Relaxed surfaces of Ta2O5 (C2/c)

Miller indices refer to the conventional cell with roughly a = 12.8 Å, b = 4.9 Å, c = 5.5 Å, beta = 104.3°. A slab's termination, or an adsorbate's site, needn't be the most stable one. Unless it was free, the lattice is the bulk crystal's, which may come from another functional.

A (100) slab with H2O added as an adsorbate (2 H, 41 O and 16 Ta atoms), relaxed in r2SCAN with the first 16 atoms held:
59
Lattice="4.8668 5.5341 0 -4.8668 5.5341 0 0 0 26.2269" pbc="T T F"
O -2.345 3.961 6.148
O -2.537 6.728 6.15
O 2.333 6.727 6.149
O 2.522 3.96 6.151
Ta -1.355 5.433 6.949
Ta 1.341 8.2 6.949
O -0.093 1.364 6.972
Ta 1.342 2.666 6.951
O 0.079 4.131 6.967
Ta 3.513 5.434 6.952
O -0.093 6.898 6.964
O 0.08 9.666 6.967
O 1.91 2.602 8.754
O -1.923 5.368 8.752
O 2.942 5.368 8.753
O 1.909 8.135 8.752
O 0.279 0.757 10.107
O -0.276 3.528 10.115
O 0.257 6.299 10.102
O -0.262 9.078 10.149
Ta 1.211 2.29 10.503
Ta -1.218 5.067 10.485
Ta 3.646 5.073 10.506
Ta 1.253 7.803 10.503
O -2.776 4.096 11.292
O 2.085 4.077 11.302
O 2.763 6.844 11.277
O -2.091 6.855 11.313
O 0.352 2.389 12.439
O -0.344 5.172 12.42
O 4.535 5.185 12.445
O 0.343 7.927 12.429
Ta -3.607 4.183 13.186
Ta 1.206 4.205 13.18
Ta -1.215 6.983 13.202
Ta -1.145 1.382 13.371
O -2.17 2.936 13.605
O -2.686 5.717 13.621
O 2.164 5.717 13.596
O -2.155 8.495 13.618
O 0.512 3.859 14.941
O 0.486 9.473 14.95
O -0.547 6.663 14.995
O -0.566 1.125 15.089
O -2.276 2.702 16.405
O 2.46 5.262 16.556
Ta 1.151 3.919 16.696
Ta 1.187 9.427 16.665
O -2.551 5.421 16.848
Ta -1.052 6.686 16.786
O -2.276 8.146 16.882
Ta 3.656 6.789 17.083
O 0.002 5.226 17.543
O 0.227 7.975 17.538
O 0.16 2.44 17.57
O -0.085 10.611 17.799
H -0.741 10.029 18.203
O 2.724 6.826 18.743
H 1.771 6.693 18.795

A (100) slab with H2O added as an adsorbate (2 H, 41 O and 16 Ta atoms), relaxed in r2SCAN with the first 16 atoms held:
59
Lattice="4.8668 5.5341 0 -4.8668 5.5341 0 0 0 26.2269" pbc="T T F"
O -2.345 3.961 6.148
O -2.537 6.728 6.15
O 2.333 6.727 6.149
O 2.522 3.96 6.151
Ta -1.355 5.433 6.949
Ta 1.341 8.2 6.949
O -0.093 1.364 6.972
Ta 1.342 2.666 6.951
O 0.079 4.131 6.967
Ta 3.513 5.434 6.952
O -0.093 6.898 6.964
O 0.08 9.666 6.967
O 1.91 2.602 8.754
O -1.923 5.368 8.752
O 2.942 5.368 8.753
O 1.909 8.135 8.752
O 0.271 0.755 10.105
O -0.272 3.531 10.115
O 0.256 6.3 10.118
O -0.27 9.065 10.129
Ta 1.219 2.282 10.499
Ta -1.234 5.054 10.496
Ta 3.642 5.06 10.499
Ta 1.233 7.814 10.502
O -2.782 4.086 11.302
O 2.087 4.077 11.3
O 2.77 6.846 11.29
O -2.098 6.851 11.315
O 0.339 2.392 12.415
O -0.349 5.168 12.423
O 4.524 5.168 12.428
O 0.333 7.927 12.438
Ta -3.655 4.188 13.228
Ta 1.205 4.202 13.191
Ta -1.216 6.964 13.231
Ta -1.19 1.417 13.266
O -2.177 2.944 13.606
O -2.7 5.713 13.619
O 2.158 5.72 13.594
O -2.171 8.482 13.623
O 0.466 3.845 14.922
O -0.517 1.116 14.989
O -0.551 6.631 15.009
O 0.515 9.45 14.988
O 2.578 5.009 16.452
O 2.318 7.875 16.552
Ta 1.121 3.784 16.68
Ta -1.056 6.561 16.816
Ta 3.725 6.568 16.824
O -2.48 7.841 16.813
Ta 1.1 9.348 16.773
O -2.266 5.062 16.915
O -0.107 2.534 17.495
O 0.284 5.311 17.597
O -0.025 8.021 17.623
O 0.081 10.798 17.584
H 1.672 6.163 18.495
O 2.584 6.421 18.781
H 2.922 5.689 19.309

A (100) slab with NH3 added as an adsorbate (3 H, 1 N, 40 O and 16 Ta atoms), relaxed in r2SCAN with the first 16 atoms held:
60
Lattice="4.8668 5.5341 0 -4.8668 5.5341 0 0 0 26.2269" pbc="T T F"
O -2.345 3.961 6.148
O -2.537 6.728 6.15
O 2.333 6.727 6.149
O 2.522 3.96 6.151
Ta -1.355 5.433 6.949
Ta 1.341 8.2 6.949
O -0.093 1.364 6.972
Ta 1.342 2.666 6.951
O 0.079 4.131 6.967
Ta 3.513 5.434 6.952
O -0.093 6.898 6.964
O 0.08 9.666 6.967
O 1.91 2.602 8.754
O -1.923 5.368 8.752
O 2.942 5.368 8.753
O 1.909 8.135 8.752
O 0.25 0.779 10.15
O -0.29 3.529 10.112
O 0.262 6.293 10.116
O -0.272 9.062 10.095
Ta 1.209 2.307 10.51
Ta 3.598 5.032 10.502
Ta -1.223 5.061 10.504
Ta 1.201 7.836 10.482
O -2.792 4.087 11.307
O 2.096 4.075 11.279
O -2.097 6.846 11.311
O 2.761 6.862 11.281
O 0.32 2.422 12.445
O 4.511 5.158 12.42
O 0.325 7.937 12.422
O -0.369 5.158 12.453
Ta -3.665 4.217 13.193
Ta 3.586 6.948 13.167
Ta -1.221 6.969 13.194
Ta 1.124 4.143 13.392
O -2.194 2.951 13.611
O -2.725 5.728 13.62
O 2.152 5.703 13.602
O -2.183 8.479 13.613
O -0.486 1.158 14.914
O -0.552 6.65 14.98
O 0.535 9.426 14.982
O 0.561 3.894 15.11
O 2.219 5.527 16.413
Ta 3.661 6.678 16.622
O -2.259 2.727 16.78
Ta -1.109 6.704 16.759
O -2.368 8.132 16.809
Ta 1.068 9.482 16.762
O -2.58 5.441 16.87
Ta 1.211 4.053 17.147
O -0.229 10.751 17.474
O 0.122 7.987 17.555
O 0.083 2.291 17.749
O -0.168 5.235 17.671
H 0.761 1.692 18.092
N 2.014 4.18 18.953
H 2.929 3.823 19.189
H 1.66 4.783 19.682

A (100) slab with NH3 added as an adsorbate (3 H, 1 N, 40 O and 16 Ta atoms), relaxed in r2SCAN with the first 16 atoms held:
60
Lattice="4.8668 5.5341 0 -4.8668 5.5341 0 0 0 26.2269" pbc="T T F"
O -2.345 3.961 6.148
O -2.537 6.728 6.15
O 2.333 6.727 6.149
O 2.522 3.96 6.151
Ta -1.355 5.433 6.949
Ta 1.341 8.2 6.949
O -0.093 1.364 6.972
Ta 1.342 2.666 6.951
O 0.079 4.131 6.967
Ta 3.513 5.434 6.952
O -0.093 6.898 6.964
O 0.08 9.666 6.967
O 1.91 2.602 8.754
O -1.923 5.368 8.752
O 2.942 5.368 8.753
O 1.909 8.135 8.752
O 0.254 0.768 10.131
O -0.282 3.526 10.108
O 0.259 6.297 10.114
O -0.272 9.065 10.111
Ta 1.213 2.294 10.502
Ta 3.616 5.045 10.503
Ta -1.231 5.053 10.5
Ta 1.214 7.825 10.493
O -2.785 4.083 11.31
O 2.087 4.079 11.296
O -2.099 6.844 11.305
O 2.765 6.854 11.299
O 0.327 2.406 12.428
O -0.353 5.159 12.424
O 4.517 5.161 12.427
O 0.331 7.934 12.423
Ta -1.235 1.426 13.211
Ta -3.669 4.202 13.221
Ta -1.218 6.965 13.203
Ta 1.172 4.18 13.285
O -2.185 2.949 13.619
O -2.711 5.716 13.621
O 2.162 5.711 13.611
O -2.177 8.48 13.607
O -0.498 6.618 14.946
O -0.501 1.134 14.954
O 0.514 3.887 15.01
O 0.512 9.411 14.987
O 2.492 5.154 16.59
O -2.562 7.822 16.603
Ta -1.105 6.556 16.722
Ta 3.752 6.583 16.726
O -2.396 5.107 16.803
O 2.286 7.87 16.813
Ta 1.048 9.341 16.784
Ta 1.112 3.793 16.876
O -0.135 2.503 17.587
O 0.076 5.31 17.58
O -0.202 8.068 17.593
O 0.005 10.8 17.602
H 3.133 3.615 18.743
N 2.138 3.749 18.932
H 2.004 4.614 19.442
H 1.801 2.982 19.501

A (100) slab (40 O and 16 Ta atoms), relaxed in r2SCAN with the first 16 atoms held:
56
Lattice="4.8668 5.5341 0 -4.8668 5.5341 0 0 0 26.2269" pbc="T T F"
O -2.345 3.961 6.148
O -2.537 6.728 6.15
O 2.333 6.727 6.149
O 2.522 3.96 6.151
Ta -1.355 5.433 6.949
Ta 1.341 8.2 6.949
O -0.093 1.364 6.972
Ta 1.342 2.666 6.951
O 0.079 4.131 6.967
Ta 3.513 5.434 6.952
O -0.093 6.898 6.964
O 0.08 9.666 6.967
O 1.91 2.602 8.754
O -1.923 5.368 8.752
O 2.942 5.368 8.753
O 1.909 8.135 8.752
O 0.26 0.761 10.116
O -0.275 3.528 10.116
O 0.259 6.296 10.116
O -0.274 9.063 10.116
Ta 1.221 2.284 10.499
Ta -1.235 5.051 10.498
Ta 3.632 5.051 10.499
Ta 1.22 7.818 10.499
O -2.782 4.082 11.302
O 2.085 4.081 11.302
O -2.1 6.848 11.302
O 2.767 6.848 11.302
O 0.334 2.396 12.425
O -0.349 5.163 12.424
O 4.518 5.163 12.425
O 0.334 7.93 12.425
Ta -1.214 1.425 13.228
Ta -3.668 4.192 13.228
Ta 1.198 4.192 13.227
Ta -1.214 6.96 13.228
O -2.174 2.948 13.611
O -2.708 5.715 13.611
O 2.159 5.715 13.611
O -2.174 8.482 13.611
O -0.525 1.108 14.974
O 0.508 3.875 14.973
O -0.524 6.641 14.974
O 0.509 9.41 14.975
Ta 1.078 3.81 16.775
O -2.36 5.117 16.76
O 2.508 5.117 16.756
Ta -1.093 6.576 16.776
Ta 3.772 6.579 16.776
O -2.525 7.883 16.756
O 2.341 7.884 16.759
Ta 1.075 9.345 16.778
O -0.102 2.515 17.577
O 0.085 5.281 17.577
O -0.103 8.048 17.578
O 0.082 10.816 17.578
